Computed properties of Ge4Sb2Se7 (R-3m)

Ge4Sb2Se7 was modelled from Ge4Sb2Te7 (R-3m; itself a constructed crystal) by replacing Te by Se.

How was it computed?
r2SCAN+rVV10: meta-GGA DFT (VASP), gave the structure
HSE06: hybrid DFT (VASP), at the r2SCAN+rVV10 geometry
rev-vdW-DF2: plane-wave DFT (VASP), relaxed for itself

Computing times, on virtual CPUs of a shared AMD EPYC server
Method | k-points | One run
r2SCAN+rVV10 (VASP) | 7×7×7 | 4.3 min on 16 CPUs
rev-vdW-DF2 (VASP) | 7×7×7 | 2.5 min on 16 CPUs
HSE06 (VASP) | 4×4×4 | 42 min on 16 CPUs
One run is the wall time to compute the 13-atom cell from scratch, at fixed geometry with those k-points, plus any analysis of its bands, orbitals and charges, which differs between methods.

Spin-orbit coupling is left out of the properties listed below, though the crystal holds Sb.

What does the calculation predict?
Property | Method and value
Band gap (eV) | r2SCAN+rVV10 gives 0.32, HSE06 gives 0.44, rev-vdW-DF2 gives 0.09
Formation energy (eV/atom) | r2SCAN+rVV10 gives −0.211, rev-vdW-DF2 gives −0.260
Volume per atom (Å³) | r2SCAN+rVV10 gives 23.97, rev-vdW-DF2 gives 24.27
Harmonic-mean electron mass (m_e) | r2SCAN+rVV10 gives 0.169
Harmonic-mean hole mass (m_e) | r2SCAN+rVV10 gives 0.18

In r2SCAN+rVV10 the gap is direct; the conduction edge is mainly Ge p and Se s.

Where are the atoms?
The crystal is trigonal (R-3m). Its primitive cell in POSCAR format:
Ge4Sb2Se7
1.0
-1.9919 3.45 0
1.9919 3.45 0
-1.9919 -1.15 -22.6701
Ge Sb Se
4 2 7
Direct
0.0712 0.8576 0.7864
0.9288 0.1424 0.2136
0.3096 0.3808 0.0711
0.6904 0.6192 0.9289
0.4559 0.0882 0.6324
0.5441 0.9118 0.3676
0 0 0
0.1454 0.7093 0.5639
0.8546 0.2907 0.4361
0.2391 0.5217 0.2826
0.7609 0.4783 0.7174
0.3805 0.2391 0.8586
0.6195 0.7609 0.1414